Relaxed crystal structures

Ag2MgSiSe3S (Cm), relaxed in r2SCAN+rVV10:
{"group": "Cm", "cell": {"a": 7.954, "b": 8.052, "c": 7.152, "beta": 123.54}, "sites": [["Ag", "4b", 0, 0.2309, 0], ["Mg", "2a", 0.4915, 0, 0.4814], ["Si", "2a", 1.001, 0, 0.4859], ["Se", "2a", 0.6566, 0, 0.2525], ["Se", "4b", 0.1085, 0.2281, 0.7126], ["S", "2a", 0.1188, 0, 0.2795]]}

Mg2SiS2O6F8 (C2/m), relaxed in r2SCAN+rVV10:
{"group": "C2/m", "cell": {"a": 12.209, "b": 7.115, "c": 6.869, "beta": 129.12}, "sites": [["Si", "2a", 0, 0, 0], ["Mg", "4e", 0.25, 0.25, 0], ["S", "4i", 0.307, 0, 0.4266], ["O", "4i", 0.1581, 0, 0.3281], ["O", "8j", 0.3454, 0.1724, 0.3754], ["F", "4i", 0.2745, 0, -0.0534], ["F", "8j", 0.0676, 0.1668, -0.0692], ["F", "4i", 0.3859, 0, 0.709]]}

Mg2NiS2O6F8 (C2/m), relaxed in r2SCAN+rVV10:
{"group": "C2/m", "cell": {"a": 12.418, "b": 7.137, "c": 6.898, "beta": 130.04}, "sites": [["Ni", "2a", 0, 0, 0], ["Mg", "4e", 0.25, 0.25, 0], ["S", "4i", 0.3075, 0, 0.4298], ["O", "4i", 0.1608, 0, 0.3423], ["O", "8j", 0.3436, 0.1717, 0.3762], ["F", "4i", 0.2738, 0, -0.0523], ["F", "8j", 0.0684, 0.1782, -0.0748], ["F", "4i", 0.3886, 0, 0.7147]]}

MgGaOSCl (P-3m1), relaxed in r2SCAN+rVV10:
{"group": "P-3m1", "cell": {"a": 3.478, "c": 16.889}, "sites": [["S", "2d", "1/3", "2/3", 0.0956], ["Ga", "2d", "2/3", "1/3", 0.1599], ["O", "2d", "2/3", "1/3", 0.2657], ["Mg", "2c", 0, 0, 0.3247], ["Cl", "2d", "1/3", "2/3", 0.4079]]}

MgCl2 (P-3m1), relaxed in r2SCAN+rVV10:
{"group": "P-3m1", "cell": {"a": 3.614, "c": 5.822}, "sites": [["Mg", "1a", 0, 0, 0], ["Cl", "2d", "1/3", "2/3", 0.2348]]}

MgGa3OS4Cl (P-3m1), relaxed in r2SCAN+rVV10:
{"group": "P-3m1", "cell": {"a": 3.547, "c": 34.934}, "sites": [["S", "2d", "1/3", "2/3", 0.0459], ["Ga", "2d", "2/3", "1/3", 0.0764], ["S", "2d", "2/3", "1/3", 0.139], ["Ga", "2c", 0, 0, 0.1834], ["S", "2d", "1/3", "2/3", 0.2161], ["S", "2d", "2/3", "1/3", 0.3066], ["Ga", "2d", "1/3", "2/3", 0.3367], ["O", "2d", "1/3", "2/3", 0.3879], ["Mg", "2c", 0, 0, 0.4161], ["Cl", "2d", "2/3", "1/3", 0.4555]]}

Mg2Ga4O2S5Cl2 (P-3m1), relaxed in r2SCAN+rVV10:
{"group": "P-3m1", "cell": {"a": 3.526, "c": 51.881}, "sites": [["S", "2d", "1/3", "2/3", 0.0305], ["Ga", "2c", 0, 0, 0.0527], ["S", "2d", "2/3", "1/3", 0.0827], ["Ga", "2d", "2/3", "1/3", 0.1248], ["S", "2d", "1/3", "2/3", 0.1455], ["S", "2d", "2/3", "1/3", 0.2072], ["Ga", "2d", "1/3", "2/3", 0.2277], ["O", "2d", "1/3", "2/3", 0.2622], ["Mg", "2c", 0, 0, 0.2812], ["Cl", "2d", "2/3", "1/3", 0.3079], ["S", "2d", "1/3", "2/3", 0.3693], ["Ga", "2d", "2/3", "1/3", 0.3898], ["O", "2d", "2/3", "1/3", 0.4243], ["Mg", "2c", 0, 0, 0.4433], ["Cl", "2d", "1/3", "2/3", 0.47]]}

Mg2Ga4O2S5Cl2 (P-3m1), relaxed in r2SCAN:
{"group": "P-3m1", "cell": {"a": 3.54, "c": 53.482}, "sites": [["S", "2d", "1/3", "2/3", 0.032], ["Ga", "2c", 0, 0, 0.0535], ["S", "2d", "2/3", "1/3", 0.0826], ["Ga", "2d", "2/3", "1/3", 0.1235], ["S", "2d", "1/3", "2/3", 0.1435], ["S", "2d", "2/3", "1/3", 0.2086], ["Ga", "2d", "1/3", "2/3", 0.2283], ["O", "2d", "1/3", "2/3", 0.2618], ["Mg", "2c", 0, 0, 0.2804], ["Cl", "2d", "2/3", "1/3", 0.3062], ["S", "2d", "1/3", "2/3", 0.3707], ["Ga", "2d", "2/3", "1/3", 0.3905], ["O", "2d", "2/3", "1/3", 0.4239], ["Mg", "2c", 0, 0, 0.4425], ["Cl", "2d", "1/3", "2/3", 0.4684]]}

Mg2Ga4O2S5Cl2 (P3m1), relaxed in r2SCAN+rVV10:
{"group": "P3m1", "cell": {"a": 3.591, "c": 26.153}, "sites": [["Cl", "1c", "2/3", "1/3", 0], ["Mg", "1a", 0, 0, 0.0523], ["O", "1b", "1/3", "2/3", 0.0891], ["Ga", "1b", "1/3", "2/3", 0.1575], ["S", "1a", 0, 0, 0.1968], ["S", "1b", "1/3", "2/3", 0.3192], ["Ga", "1a", 0, 0, 0.358], ["O", "1a", 0, 0, 0.4247], ["Ga", "1a", 0, 0, 0.4917], ["S", "1c", "2/3", "1/3", 0.5302], ["S", "1a", 0, 0, 0.6526], ["Ga", "1c", "2/3", "1/3", 0.6924], ["S", "1c", "2/3", "1/3", 0.7754], ["Mg", "1a", 0, 0, 0.8286], ["Cl", "1b", "1/3", "2/3", 0.8813]]}
